Relaxed structures from a DFT study of the gas-phase oxidative addition CuCl + HI → CuHClI

They can include metastable forms and fragments. Learned potentials proposed many of the starting structures.

A free molecule (1 Cl, 1 Cu, 1 H and 1 I atoms, triplet), relaxed in ωB97X-D3(BJ):
4
pbc="F F F"
Cu 0.024 -0.681 -0.032
Cl -1.827 0.356 -0.693
H 1.237 -1.437 0.397
I 0.566 1.761 0.329
